Relaxed structures from a DFT study of an adlayer of dmap on Si-terminated NiSi2(111)

They can include metastable forms and reference structures, such as a clean host or a free molecule. Learned potentials proposed many of the starting structures, and made any amorphous part.

A slab (C5H12NNi36OSi72), relaxed in rev-vdW-DF2 with the first 54 atoms held:
127
Lattice="11.5344 0 0 -5.7672 9.9891 0 0 0 32.5" pbc="T T F"
Si 0 2.22 6
Si 3.845 2.22 6
Si 7.69 2.22 6
Si -1.922 5.55 6
Si 1.922 5.55 6
Si 5.767 5.55 6
Si -3.845 8.879 6
Si 0 8.879 6
Si 3.845 8.879 6
Ni 1.922 1.11 6.785
Ni 5.767 1.11 6.785
Ni 9.612 1.11 6.785
Ni 0 4.44 6.785
Ni 3.845 4.44 6.785
Ni 7.69 4.44 6.785
Ni -1.922 7.769 6.785
Ni 1.922 7.769 6.785
Ni 5.767 7.769 6.785
Si 0 0 7.57
Si 3.845 0 7.57
Si 7.69 0 7.57
Si -1.922 3.33 7.57
Si 1.922 3.33 7.57
Si 5.767 3.33 7.57
Si -3.845 6.659 7.57
Si 0 6.659 7.57
Si 3.845 6.659 7.57
Si 1.922 1.11 9.139
Si 5.767 1.11 9.139
Si 9.612 1.11 9.139
Si 0 4.44 9.139
Si 3.845 4.44 9.139
Si 7.69 4.44 9.139
Si -1.922 7.769 9.139
Si 1.922 7.769 9.139
Si 5.767 7.769 9.139
Ni 0 0 9.924
Ni 3.845 0 9.924
Ni 7.69 0 9.924
Ni -1.922 3.33 9.924
Ni 1.922 3.33 9.924
Ni 5.767 3.33 9.924
Ni -3.845 6.659 9.924
Ni 0 6.659 9.924
Ni 3.845 6.659 9.924
Si 0 2.22 10.709
Si 3.845 2.22 10.709
Si 7.69 2.22 10.709
Si -1.922 5.55 10.709
Si 1.922 5.55 10.709
Si 5.767 5.55 10.709
Si -3.845 8.879 10.709
Si 0 8.879 10.709
Si 3.845 8.879 10.709
Si -1.891 3.312 12.272
Si 1.955 3.31 12.276
Si 5.799 3.316 12.267
Si -3.814 6.638 12.274
Si 0.034 6.638 12.277
Si 3.875 6.64 12.275
Si -5.735 9.969 12.279
Si -1.887 9.968 12.273
Si 1.955 9.97 12.275
Ni 0.029 2.203 13.058
Ni 3.889 2.203 13.053
Ni 7.719 2.205 13.054
Ni -1.888 5.526 13.066
Ni 1.959 5.525 13.064
Ni 5.796 5.529 13.073
Ni -3.808 8.854 13.055
Ni 0.039 8.858 13.063
Ni 3.879 8.857 13.062
Si 1.96 1.09 13.824
Si 5.806 1.089 13.846
Si 9.645 1.088 13.831
Si -1.885 7.748 13.844
Si 0.04 4.416 13.861
Si 3.877 4.413 13.872
Si 7.722 4.42 13.851
Si 1.962 7.743 13.854
Si 5.804 7.755 13.855
Si 3.918 2.178 15.435
Si 7.743 2.197 15.431
Si -1.864 5.502 15.446
Si -3.78 8.845 15.447
Si 0.056 8.85 15.441
Si 0.048 2.179 15.461
Si 1.98 5.523 15.458
Si 5.8 5.525 15.452
Si 3.889 8.843 15.464
Ni 1.995 1.08 16.099
Ni 9.654 1.08 16.116
Ni -1.861 7.726 16.149
Ni 5.833 1.077 16.158
Ni 0.068 4.393 16.174
Ni 3.879 4.392 16.193
Ni 7.734 4.418 16.162
Ni 1.971 7.735 16.164
Ni 5.818 7.753 16.154
Si 0.065 0.004 16.933
Si 1.965 3.248 16.948
Si -1.874 3.292 16.895
Si 5.821 3.298 16.863
Si -3.803 6.645 16.878
Si 0.048 6.626 16.863
Si 3.905 6.634 16.913
Si -1.873 9.956 16.881
Si 1.989 9.964 16.886
O 0.019 0.171 18.601
H 2.023 0.583 18.883
H 3.567 1.853 19.139
H -0.115 2.544 19.066
N 1.896 3.179 19.051
H 2.294 5.263 19.079
H 0.563 4.821 19.206
H 3.953 3.584 19.29
C 1.06 0.744 19.4
C 1.58 4.554 19.522
C 0.822 2.262 19.572
C 3.235 2.804 19.574
H 0.706 2.504 20.644
H 1.654 4.59 20.621
H -4.538 8.925 20.563
C 1.073 0.01 20.732
H 3.19 2.72 20.673
H 0.112 0.146 21.252
H 1.881 0.387 21.377

A slab (C5H12NNi36OSi72), relaxed in rev-vdW-DF2 with the first 54 atoms held:
127
Lattice="11.5344 0 0 -5.7672 9.9891 0 0 0 32.5" pbc="T T F"
Si 0 2.22 6
Si 3.845 2.22 6
Si 7.69 2.22 6
Si -1.922 5.55 6
Si 1.922 5.55 6
Si 5.767 5.55 6
Si -3.845 8.879 6
Si 0 8.879 6
Si 3.845 8.879 6
Ni 1.922 1.11 6.785
Ni 5.767 1.11 6.785
Ni 9.612 1.11 6.785
Ni 0 4.44 6.785
Ni 3.845 4.44 6.785
Ni 7.69 4.44 6.785
Ni -1.922 7.769 6.785
Ni 1.922 7.769 6.785
Ni 5.767 7.769 6.785
Si 0 0 7.57
Si 3.845 0 7.57
Si 7.69 0 7.57
Si -1.922 3.33 7.57
Si 1.922 3.33 7.57
Si 5.767 3.33 7.57
Si -3.845 6.659 7.57
Si 0 6.659 7.57
Si 3.845 6.659 7.57
Si 1.922 1.11 9.139
Si 5.767 1.11 9.139
Si 9.612 1.11 9.139
Si 0 4.44 9.139
Si 3.845 4.44 9.139
Si 7.69 4.44 9.139
Si -1.922 7.769 9.139
Si 1.922 7.769 9.139
Si 5.767 7.769 9.139
Ni 0 0 9.924
Ni 3.845 0 9.924
Ni 7.69 0 9.924
Ni -1.922 3.33 9.924
Ni 1.922 3.33 9.924
Ni 5.767 3.33 9.924
Ni -3.845 6.659 9.924
Ni 0 6.659 9.924
Ni 3.845 6.659 9.924
Si 0 2.22 10.709
Si 3.845 2.22 10.709
Si 7.69 2.22 10.709
Si -1.922 5.55 10.709
Si 1.922 5.55 10.709
Si 5.767 5.55 10.709
Si -3.845 8.879 10.709
Si 0 8.879 10.709
Si 3.845 8.879 10.709
Si -1.891 3.313 12.266
Si 1.957 3.311 12.273
Si 5.799 3.309 12.276
Si -3.814 6.64 12.273
Si 0.032 6.638 12.275
Si 3.879 6.64 12.276
Si -5.735 9.968 12.274
Si -1.888 9.968 12.28
Si 1.958 9.966 12.273
Ni 0.03 2.203 13.053
Ni 3.877 2.201 13.062
Ni 7.732 2.2 13.052
Ni -1.894 5.527 13.069
Ni 1.96 5.526 13.065
Ni 5.804 5.527 13.06
Ni -3.811 8.856 13.062
Ni 0.038 8.853 13.059
Ni 3.884 8.858 13.066
Si 1.957 1.087 13.829
Si 5.805 1.088 13.831
Si 9.649 1.089 13.848
Si 0.034 4.419 13.845
Si 1.962 7.746 13.849
Si 3.889 4.415 13.864
Si 7.72 4.412 13.868
Si 5.806 7.742 13.857
Si -1.886 7.751 13.852
Si 0.053 2.193 15.426
Si 7.755 2.175 15.435
Si -1.891 5.523 15.446
Si 1.985 5.506 15.444
Si 3.899 8.848 15.448
Si 3.899 2.177 15.47
Si 5.824 5.524 15.452
Si -3.8 8.841 15.461
Si 0.069 8.838 15.451
Ni 1.968 1.082 16.113
Ni 5.836 1.072 16.108
Ni 9.675 1.076 16.161
Ni 0.045 4.418 16.152
Ni 3.919 4.395 16.176
Ni 7.722 4.391 16.184
Ni -1.872 7.741 16.152
Ni 1.987 7.724 16.158
Ni 5.817 7.736 16.167
Si -1.865 3.298 16.848
Si 1.965 3.295 16.875
Si -3.79 6.628 16.914
Si 0.043 6.64 16.879
Si 3.899 6.619 16.877
Si -1.861 9.945 16.93
Si -5.701 9.964 16.886
Si 1.967 9.959 16.897
Si 5.815 3.243 16.964
H 3.514 2.125 18.53
O 3.883 0.076 18.606
H 7.846 2.431 19.124
N 5.827 3.074 19.133
H 6.027 0.987 19.152
C 3.907 1.366 19.238
H 7.619 4.2 19.243
H 3.976 4.093 19.375
H 5.418 5.134 19.352
C 5.356 1.732 19.604
C 7.235 3.227 19.572
C 5.018 4.174 19.707
H 1.955 1.072 20.101
C 2.974 1.31 20.436
H 5.5 1.704 20.7
H 7.287 3.154 20.672
H 5.071 4.138 20.809
H 2.956 2.274 20.965
H 3.306 0.528 21.136

A slab (C5H12NNi36OSi72), relaxed in rev-vdW-DF2 with the first 54 atoms held:
127
Lattice="11.5344 0 0 -5.7672 9.9891 0 0 0 32.5" pbc="T T F"
Si 0 2.22 6
Si 3.845 2.22 6
Si 7.69 2.22 6
Si -1.922 5.55 6
Si 1.922 5.55 6
Si 5.767 5.55 6
Si -3.845 8.879 6
Si 0 8.879 6
Si 3.845 8.879 6
Ni 1.922 1.11 6.785
Ni 5.767 1.11 6.785
Ni 9.612 1.11 6.785
Ni 0 4.44 6.785
Ni 3.845 4.44 6.785
Ni 7.69 4.44 6.785
Ni -1.922 7.769 6.785
Ni 1.922 7.769 6.785
Ni 5.767 7.769 6.785
Si 0 0 7.57
Si 3.845 0 7.57
Si 7.69 0 7.57
Si -1.922 3.33 7.57
Si 1.922 3.33 7.57
Si 5.767 3.33 7.57
Si -3.845 6.659 7.57
Si 0 6.659 7.57
Si 3.845 6.659 7.57
Si 1.922 1.11 9.139
Si 5.767 1.11 9.139
Si 9.612 1.11 9.139
Si 0 4.44 9.139
Si 3.845 4.44 9.139
Si 7.69 4.44 9.139
Si -1.922 7.769 9.139
Si 1.922 7.769 9.139
Si 5.767 7.769 9.139
Ni 0 0 9.924
Ni 3.845 0 9.924
Ni 7.69 0 9.924
Ni -1.922 3.33 9.924
Ni 1.922 3.33 9.924
Ni 5.767 3.33 9.924
Ni -3.845 6.659 9.924
Ni 0 6.659 9.924
Ni 3.845 6.659 9.924
Si 0 2.22 10.709
Si 3.845 2.22 10.709
Si 7.69 2.22 10.709
Si -1.922 5.55 10.709
Si 1.922 5.55 10.709
Si 5.767 5.55 10.709
Si -3.845 8.879 10.709
Si 0 8.879 10.709
Si 3.845 8.879 10.709
Si -1.889 3.305 12.274
Si 1.951 3.311 12.276
Si 5.802 3.309 12.279
Si -3.805 6.637 12.275
Si 0.023 6.641 12.267
Si 3.877 6.645 12.274
Si -5.733 9.971 12.277
Si -1.889 9.97 12.272
Si 1.955 9.971 12.274
Ni 1.942 5.539 13.044
Ni 0.036 2.2 13.067
Ni 3.878 2.193 13.059
Ni 7.726 2.197 13.062
Ni -1.884 5.515 13.081
Ni 5.81 5.534 13.053
Ni -3.804 8.857 13.062
Ni 0.032 8.858 13.061
Ni 3.879 8.863 13.063
Si 3.878 4.423 13.797
Si -1.884 7.738 13.849
Si 5.806 7.747 13.843
Si 1.956 7.751 13.845
Si 1.961 1.088 13.857
Si 5.805 1.091 13.851
Si 9.65 1.092 13.856
Si 0.046 4.411 13.881
Si 7.718 4.409 13.867
Si 1.959 5.549 15.425
Si 5.822 5.52 15.448
Si -3.777 8.848 15.438
Si 3.902 8.843 15.443
Si 0.049 8.851 15.435
Si 0.052 2.181 15.459
Si 3.908 2.196 15.457
Si 7.754 2.176 15.46
Si -1.865 5.481 15.464
Ni 3.875 4.441 16.052
Ni 5.837 7.745 16.147
Ni 1.99 1.087 16.167
Ni 5.82 1.087 16.155
Ni 9.675 1.068 16.165
Ni 0.082 4.385 16.208
Ni 7.723 4.382 16.176
Ni -1.864 7.708 16.157
Ni 1.967 7.757 16.159
Si -1.88 3.291 16.916
Si 2.051 3.309 16.933
Si -3.799 6.604 16.881
Si 0.064 6.616 16.881
Si 3.903 6.627 16.864
Si -1.858 9.932 16.858
Si -5.7 9.954 16.873
Si 1.968 9.97 16.887
Si 5.754 3.313 16.97
O 5.451 3.599 18.589
H 3.483 1.534 18.766
N 2.313 3.265 19.051
H 0.95 1.645 19.186
H 0.197 3.268 19.184
H 3.361 5.103 19.178
H 1.579 5.232 19.217
H 5.825 1.025 19.488
C 3.446 2.372 19.485
C 1.044 2.675 19.557
C 2.442 4.647 19.567
C 4.849 2.956 19.705
C 5.756 1.839 20.224
H 6.765 2.243 20.387
H 3.154 1.942 20.459
H 4.784 3.743 20.478
H 1.048 2.677 20.659
H 2.455 4.639 20.669
H 5.383 1.43 21.174

A slab (C5H12NNi36OSi72), relaxed in rev-vdW-DF2 with the first 54 atoms held:
127
Lattice="11.5344 0 0 -5.7672 9.9891 0 0 0 32.5" pbc="T T F"
Si 0 2.22 6
Si 3.845 2.22 6
Si 7.69 2.22 6
Si -1.922 5.55 6
Si 1.922 5.55 6
Si 5.767 5.55 6
Si -3.845 8.879 6
Si 0 8.879 6
Si 3.845 8.879 6
Ni 1.922 1.11 6.785
Ni 5.767 1.11 6.785
Ni 9.612 1.11 6.785
Ni 0 4.44 6.785
Ni 3.845 4.44 6.785
Ni 7.69 4.44 6.785
Ni -1.922 7.769 6.785
Ni 1.922 7.769 6.785
Ni 5.767 7.769 6.785
Si 0 0 7.57
Si 3.845 0 7.57
Si 7.69 0 7.57
Si -1.922 3.33 7.57
Si 1.922 3.33 7.57
Si 5.767 3.33 7.57
Si -3.845 6.659 7.57
Si 0 6.659 7.57
Si 3.845 6.659 7.57
Si 1.922 1.11 9.139
Si 5.767 1.11 9.139
Si 9.612 1.11 9.139
Si 0 4.44 9.139
Si 3.845 4.44 9.139
Si 7.69 4.44 9.139
Si -1.922 7.769 9.139
Si 1.922 7.769 9.139
Si 5.767 7.769 9.139
Ni 0 0 9.924
Ni 3.845 0 9.924
Ni 7.69 0 9.924
Ni -1.922 3.33 9.924
Ni 1.922 3.33 9.924
Ni 5.767 3.33 9.924
Ni -3.845 6.659 9.924
Ni 0 6.659 9.924
Ni 3.845 6.659 9.924
Si 0 2.22 10.709
Si 3.845 2.22 10.709
Si 7.69 2.22 10.709
Si -1.922 5.55 10.709
Si 1.922 5.55 10.709
Si 5.767 5.55 10.709
Si -3.845 8.879 10.709
Si 0 8.879 10.709
Si 3.845 8.879 10.709
Si -1.888 3.312 12.277
Si 1.953 3.308 12.274
Si 5.803 3.308 12.275
Si -3.811 6.641 12.271
Si 0.034 6.649 12.274
Si 3.878 6.645 12.278
Si -5.733 9.971 12.274
Si -1.883 9.961 12.267
Si 1.962 9.976 12.274
Ni 3.881 2.179 13.043
Ni 0.035 2.197 13.064
Ni 7.726 2.202 13.066
Ni -1.887 5.536 13.062
Ni 1.95 5.534 13.052
Ni 5.809 5.533 13.058
Ni -3.805 8.857 13.061
Ni 0.049 8.869 13.083
Ni 3.883 8.863 13.063
Si 1.961 1.084 13.849
Si 0.038 4.42 13.844
Si 3.881 4.411 13.792
Si 5.805 7.748 13.849
Si -1.875 7.756 13.849
Si 5.811 1.099 13.884
Si 9.648 1.089 13.858
Si 7.729 4.419 13.852
Si 1.974 7.744 13.869
Si 0.062 2.193 15.447
Si 3.883 2.158 15.424
Si -1.869 5.531 15.437
Si 1.973 5.517 15.447
Si -3.785 8.844 15.436
Si 7.755 2.192 15.458
Si 5.814 5.52 15.452
Si 0.089 8.873 15.467
Si 3.91 8.865 15.46
Ni 3.882 4.37 16.045
Ni 0.042 4.417 16.149
Ni 1.969 1.059 16.164
Ni 5.832 1.119 16.215
Ni 9.675 1.091 16.167
Ni 7.736 4.417 16.16
Ni 2.015 7.732 16.177
Ni 5.823 7.733 16.153
Ni -1.838 7.758 16.158
Si -1.871 3.314 16.875
Si 1.98 3.304 16.869
Si 5.778 3.366 16.94
Si 0.084 6.634 16.884
Si 3.936 6.562 16.942
Si -3.77 6.654 16.853
Si -5.717 9.942 16.895
Si -1.858 9.976 16.884
Si 1.993 9.952 16.917
O 3.957 6.116 18.561
H 6.843 5.372 18.816
N 5.697 3.656 19.078
H 6.599 1.744 19.223
H 4.231 2.15 19.225
H 7.748 3.116 19.184
H 3.594 3.822 19.239
H 5.554 7.106 19.424
C 6.035 5.057 19.498
C 6.782 2.767 19.577
C 4.398 3.171 19.598
C 4.961 6.178 19.565
H 6.48 4.998 20.508
H 6.798 2.787 20.679
H 4.42 3.156 20.7
C 4.247 6.271 20.911
H 3.605 7.162 20.916
H 3.611 5.395 21.092
H 4.973 6.36 21.733

A slab (C5H12NNi36OSi72), relaxed in rev-vdW-DF2 with the first 54 atoms held:
127
Lattice="11.5344 0 0 -5.7672 9.9891 0 0 0 32.5" pbc="T T F"
Si 0 2.22 6
Si 3.845 2.22 6
Si 7.69 2.22 6
Si -1.922 5.55 6
Si 1.922 5.55 6
Si 5.767 5.55 6
Si -3.845 8.879 6
Si 0 8.879 6
Si 3.845 8.879 6
Ni 1.922 1.11 6.785
Ni 5.767 1.11 6.785
Ni 9.612 1.11 6.785
Ni 0 4.44 6.785
Ni 3.845 4.44 6.785
Ni 7.69 4.44 6.785
Ni -1.922 7.769 6.785
Ni 1.922 7.769 6.785
Ni 5.767 7.769 6.785
Si 0 0 7.57
Si 3.845 0 7.57
Si 7.69 0 7.57
Si -1.922 3.33 7.57
Si 1.922 3.33 7.57
Si 5.767 3.33 7.57
Si -3.845 6.659 7.57
Si 0 6.659 7.57
Si 3.845 6.659 7.57
Si 1.922 1.11 9.139
Si 5.767 1.11 9.139
Si 9.612 1.11 9.139
Si 0 4.44 9.139
Si 3.845 4.44 9.139
Si 7.69 4.44 9.139
Si -1.922 7.769 9.139
Si 1.922 7.769 9.139
Si 5.767 7.769 9.139
Ni 0 0 9.924
Ni 3.845 0 9.924
Ni 7.69 0 9.924
Ni -1.922 3.33 9.924
Ni 1.922 3.33 9.924
Ni 5.767 3.33 9.924
Ni -3.845 6.659 9.924
Ni 0 6.659 9.924
Ni 3.845 6.659 9.924
Si 0 2.22 10.709
Si 3.845 2.22 10.709
Si 7.69 2.22 10.709
Si -1.922 5.55 10.709
Si 1.922 5.55 10.709
Si 5.767 5.55 10.709
Si -3.845 8.879 10.709
Si 0 8.879 10.709
Si 3.845 8.879 10.709
Si -1.888 3.312 12.274
Si 1.955 3.322 12.267
Si 5.8 3.312 12.272
Si -3.812 6.638 12.276
Si 0.029 6.641 12.274
Si 3.872 6.637 12.275
Si -5.73 9.967 12.273
Si -1.889 9.969 12.275
Si 1.956 9.967 12.279
Ni 0.049 2.206 13.046
Ni 3.874 2.205 13.053
Ni 7.722 2.203 13.058
Ni -1.886 5.527 13.063
Ni 1.945 5.536 13.087
Ni 5.799 5.525 13.064
Ni 3.883 8.85 13.054
Ni -3.804 8.856 13.065
Ni 0.035 8.856 13.062
Si 1.961 1.09 13.844
Si 5.802 1.088 13.827
Si 9.655 1.089 13.811
Si 3.873 4.421 13.85
Si 5.805 7.745 13.845
Si 0.027 4.413 13.883
Si 7.728 4.417 13.858
Si -1.878 7.742 13.859
Si 1.959 7.763 13.88
Si 0.08 2.187 15.426
Si 3.897 2.197 15.426
Si 5.819 5.501 15.442
Si -3.784 8.842 15.443
Si 3.914 8.839 15.446
Si 7.749 2.176 15.453
Si -1.873 5.52 15.457
Si 1.941 5.538 15.47
Si 0.048 8.846 15.467
Ni 5.817 1.081 16.111
Ni 9.707 1.073 16.079
Ni 1.997 1.076 16.155
Ni 0.017 4.392 16.209
Ni 3.871 4.419 16.158
Ni 7.746 4.392 16.169
Ni -1.872 7.732 16.168
Ni 5.833 7.715 16.151
Ni 1.977 7.778 16.195
Si 1.961 3.292 16.875
Si 5.797 3.291 16.865
Si -3.789 6.613 16.883
Si 0.058 6.641 16.921
Si 3.89 6.64 16.879
Si -5.701 9.948 16.852
Si -1.849 9.964 16.884
Si 7.782 0.057 16.972
Si 9.614 3.225 16.961
O 7.688 0.516 18.581
H 10.5 1.185 18.93
N 9.419 2.97 19.178
H 4.049 8.84 19.204
H 7.307 2.818 19.275
H -0.069 3.506 19.349
H -1.204 4.878 19.319
H 7.956 4.477 19.353
C 9.721 1.57 19.607
C 8.564 0.558 19.705
C 8.112 3.441 19.681
C -1.048 3.859 19.698
C 3.376 9.169 20.012
H 2.562 8.438 20.103
H 7.913 0.861 20.546
H 10.16 1.62 20.622
H 8.1 3.398 20.785
H -1.074 3.864 20.802
H 3.946 9.182 20.953

A slab (C10H24N2Ni36O2Si72), relaxed in rev-vdW-DF2 with the first 54 atoms held:
146
Lattice="11.5344 0 0 -5.7672 9.9891 0 0 0 32.5" pbc="T T F"
Si 0 2.22 6
Si 3.845 2.22 6
Si 7.69 2.22 6
Si -1.922 5.55 6
Si 1.922 5.55 6
Si 5.767 5.55 6
Si -3.845 8.879 6
Si 0 8.879 6
Si 3.845 8.879 6
Ni 1.922 1.11 6.785
Ni 5.767 1.11 6.785
Ni 9.612 1.11 6.785
Ni 0 4.44 6.785
Ni 3.845 4.44 6.785
Ni 7.69 4.44 6.785
Ni -1.922 7.769 6.785
Ni 1.922 7.769 6.785
Ni 5.767 7.769 6.785
Si 0 0 7.57
Si 3.845 0 7.57
Si 7.69 0 7.57
Si -1.922 3.33 7.57
Si 1.922 3.33 7.57
Si 5.767 3.33 7.57
Si -3.845 6.659 7.57
Si 0 6.659 7.57
Si 3.845 6.659 7.57
Si 1.922 1.11 9.139
Si 5.767 1.11 9.139
Si 9.612 1.11 9.139
Si 0 4.44 9.139
Si 3.845 4.44 9.139
Si 7.69 4.44 9.139
Si -1.922 7.769 9.139
Si 1.922 7.769 9.139
Si 5.767 7.769 9.139
Ni 0 0 9.924
Ni 3.845 0 9.924
Ni 7.69 0 9.924
Ni -1.922 3.33 9.924
Ni 1.922 3.33 9.924
Ni 5.767 3.33 9.924
Ni -3.845 6.659 9.924
Ni 0 6.659 9.924
Ni 3.845 6.659 9.924
Si 0 2.22 10.709
Si 3.845 2.22 10.709
Si 7.69 2.22 10.709
Si -1.922 5.55 10.709
Si 1.922 5.55 10.709
Si 5.767 5.55 10.709
Si -3.845 8.879 10.709
Si 0 8.879 10.709
Si 3.845 8.879 10.709
Si -1.89 3.313 12.282
Si 1.953 3.318 12.267
Si 5.798 3.313 12.28
Si -3.814 6.641 12.279
Si 0.026 6.644 12.282
Si 3.875 6.644 12.279
Si -5.727 9.966 12.268
Si -1.897 9.968 12.278
Si 1.954 9.969 12.284
Ni 0.043 2.196 13.043
Ni 3.892 8.864 13.046
Ni 3.868 2.207 13.054
Ni 7.723 2.203 13.058
Ni -1.893 5.531 13.057
Ni 1.95 5.532 13.056
Ni 5.798 5.531 13.065
Ni -3.812 8.853 13.081
Ni 0.026 8.862 13.051
Si 5.798 1.089 13.823
Si 9.652 1.09 13.835
Si 0.03 4.418 13.848
Si 1.955 1.087 13.852
Si 3.87 4.429 13.85
Si 7.728 4.422 13.859
Si -1.879 7.741 13.871
Si 5.795 7.746 13.877
Si 1.96 7.759 13.856
Si 0.072 2.176 15.423
Si 3.876 2.207 15.427
Si 3.909 8.861 15.446
Si 7.741 2.181 15.46
Si -1.871 5.521 15.474
Si 1.944 5.536 15.456
Si 5.829 5.517 15.455
Si -3.797 8.829 15.47
Si 0.043 8.851 15.47
Ni 5.798 1.097 16.104
Ni 9.678 1.09 16.122
Ni 0.035 4.391 16.135
Ni 1.979 7.769 16.13
Ni 1.983 1.065 16.169
Ni 3.877 4.444 16.158
Ni 7.753 4.398 16.17
Ni -1.859 7.722 16.182
Ni 5.801 7.718 16.204
Si 5.794 3.302 16.837
Si -1.861 3.276 16.948
Si 1.966 3.306 16.864
Si -3.788 6.624 16.911
Si -5.734 9.965 16.895
Si -1.855 9.952 16.891
Si 1.966 9.963 16.932
Si 0.099 6.618 16.986
Si 3.834 6.657 16.965
H 7.379 2.219 18.466
O 7.674 0.165 18.624
O 0.192 6.468 18.676
H 1.607 7.95 18.926
H 2.22 5.139 19.005
H 0.136 2.452 19.146
H 5.771 5.857 19.097
N 3.773 6.546 19.107
H 9.828 1.055 19.16
C 7.717 1.473 19.215
N 9.667 3.131 19.17
H 4.53 4.569 19.155
H -0.069 4.228 19.291
H 5.131 8.136 19.342
H 3.416 8.634 19.342
H 7.849 4.204 19.36
H -2.207 5.199 19.395
C 1.256 7.047 19.445
C 4.801 5.565 19.527
C 9.164 1.803 19.619
C -0.46 3.253 19.607
C 2.436 6.055 19.581
C 8.882 4.251 19.728
C 4.122 7.866 19.682
H 5.722 1.271 20.003
C 6.733 1.493 20.373
H 4.869 5.553 20.63
H 2.565 5.76 20.641
H -0.147 8.156 20.649
H 9.287 1.752 20.719
H -0.407 3.162 20.708
H 8.897 4.206 20.833
C 0.681 7.449 20.795
H 4.105 7.803 20.785
H 6.723 2.479 20.864
H 7.009 0.734 21.122
H 0.301 6.566 21.334
H 1.452 7.932 21.416

A slab (C10H24N2Ni36O2Si72), relaxed in rev-vdW-DF2 with the first 54 atoms held:
146
Lattice="11.5344 0 0 -5.7672 9.9891 0 0 0 32.5" pbc="T T F"
Si 0 2.22 6
Si 3.845 2.22 6
Si 7.69 2.22 6
Si -1.922 5.55 6
Si 1.922 5.55 6
Si 5.767 5.55 6
Si -3.845 8.879 6
Si 0 8.879 6
Si 3.845 8.879 6
Ni 1.922 1.11 6.785
Ni 5.767 1.11 6.785
Ni 9.612 1.11 6.785
Ni 0 4.44 6.785
Ni 3.845 4.44 6.785
Ni 7.69 4.44 6.785
Ni -1.922 7.769 6.785
Ni 1.922 7.769 6.785
Ni 5.767 7.769 6.785
Si 0 0 7.57
Si 3.845 0 7.57
Si 7.69 0 7.57
Si -1.922 3.33 7.57
Si 1.922 3.33 7.57
Si 5.767 3.33 7.57
Si -3.845 6.659 7.57
Si 0 6.659 7.57
Si 3.845 6.659 7.57
Si 1.922 1.11 9.139
Si 5.767 1.11 9.139
Si 9.612 1.11 9.139
Si 0 4.44 9.139
Si 3.845 4.44 9.139
Si 7.69 4.44 9.139
Si -1.922 7.769 9.139
Si 1.922 7.769 9.139
Si 5.767 7.769 9.139
Ni 0 0 9.924
Ni 3.845 0 9.924
Ni 7.69 0 9.924
Ni -1.922 3.33 9.924
Ni 1.922 3.33 9.924
Ni 5.767 3.33 9.924
Ni -3.845 6.659 9.924
Ni 0 6.659 9.924
Ni 3.845 6.659 9.924
Si 0 2.22 10.709
Si 3.845 2.22 10.709
Si 7.69 2.22 10.709
Si -1.922 5.55 10.709
Si 1.922 5.55 10.709
Si 5.767 5.55 10.709
Si -3.845 8.879 10.709
Si 0 8.879 10.709
Si 3.845 8.879 10.709
Si -1.89 3.309 12.28
Si 1.954 3.32 12.271
Si 5.797 3.307 12.27
Si -3.811 6.639 12.28
Si 0.03 6.641 12.279
Si 3.874 6.64 12.28
Si -5.732 9.973 12.282
Si -1.889 9.971 12.279
Si 1.956 9.965 12.281
Ni 0.046 2.211 13.045
Ni 7.717 2.197 13.047
Ni 3.88 8.856 13.047
Ni 3.872 2.207 13.064
Ni -1.887 5.526 13.056
Ni 1.951 5.534 13.075
Ni 5.801 5.517 13.053
Ni -3.805 8.862 13.059
Ni 0.037 8.856 13.066
Si 5.802 1.089 13.834
Si 9.654 1.091 13.834
Si -1.883 7.744 13.849
Si 5.803 7.745 13.824
Si 1.949 1.089 13.858
Si 0.033 4.416 13.876
Si 3.875 4.424 13.868
Si 7.73 4.409 13.85
Si 1.965 7.756 13.882
Si 3.873 2.202 15.439
Si 7.739 2.164 15.447
Si -1.869 5.518 15.447
Si 5.839 5.49 15.434
Si 0.053 2.192 15.453
Si 1.945 5.523 15.468
Si -3.788 8.84 15.456
Si 0.06 8.844 15.47
Si 3.912 8.849 15.47
Ni 5.799 1.082 16.122
Ni 9.673 1.077 16.099
Ni 5.831 7.702 16.102
Ni 1.956 1.069 16.168
Ni 0.025 4.401 16.197
Ni 3.882 4.436 16.187
Ni 7.765 4.378 16.161
Ni -1.862 7.734 16.155
Ni 1.995 7.748 16.194
Si 5.808 3.295 16.844
Si 1.969 3.288 16.891
Si -3.79 6.614 16.864
Si 0.054 6.638 16.913
Si -1.879 9.963 16.883
Si 9.652 3.231 16.973
Si 3.926 6.661 16.955
Si 5.784 9.912 16.952
Si 1.987 9.967 16.965
H 7.351 2.183 18.489
O 5.686 9.801 18.64
O 7.694 0.136 18.657
H 6.336 7.855 18.848
H 2.404 5.34 19.117
H 5.993 5.884 19.118
N 4.027 6.694 19.113
C 7.699 1.449 19.246
H 0.095 2.484 19.248
N 9.622 3.152 19.198
H 4.676 4.692 19.242
H 9.826 1.078 19.286
H -0.116 4.259 19.293
H -2.313 5.218 19.34
H 1.952 7.065 19.295
H 3.582 8.742 19.272
H 7.779 4.18 19.352
C 5.753 8.601 19.417
C 5.01 5.686 19.569
C 2.679 6.296 19.586
C 9.126 1.826 19.678
C -0.514 3.303 19.655
C 8.811 4.27 19.716
C 4.333 8.049 19.678
H 5.694 1.2 19.998
C 6.693 1.443 20.386
H -4.049 9.336 20.473
H 5.087 5.714 20.671
H 2.693 6.182 20.684
C -5.043 8.929 20.707
H 9.209 1.828 20.784
H -0.479 3.27 20.76
H 8.828 4.269 20.821
H 4.155 7.973 20.769
H 6.654 2.427 20.881
H 6.974 0.686 21.136
H 6.616 8.025 21.324
H 5.935 9.677 21.295
